Relaxed crystal structures

Y4C5 (Pbam), relaxed in PBEsol:
{"group": "Pbam", "cell": {"a": 6.514, "b": 11.874, "c": 3.626}, "sites": [["Y", "4g", 0.1075, 0.1963, 0], ["Y", "4h", 0.2449, 0.9578, 0.5], ["C", "2a", 0, 0, 0], ["C", "4h", 0.0963, 0.656, 0.5], ["C", "4h", 0.1399, 0.7654, 0.5]]}
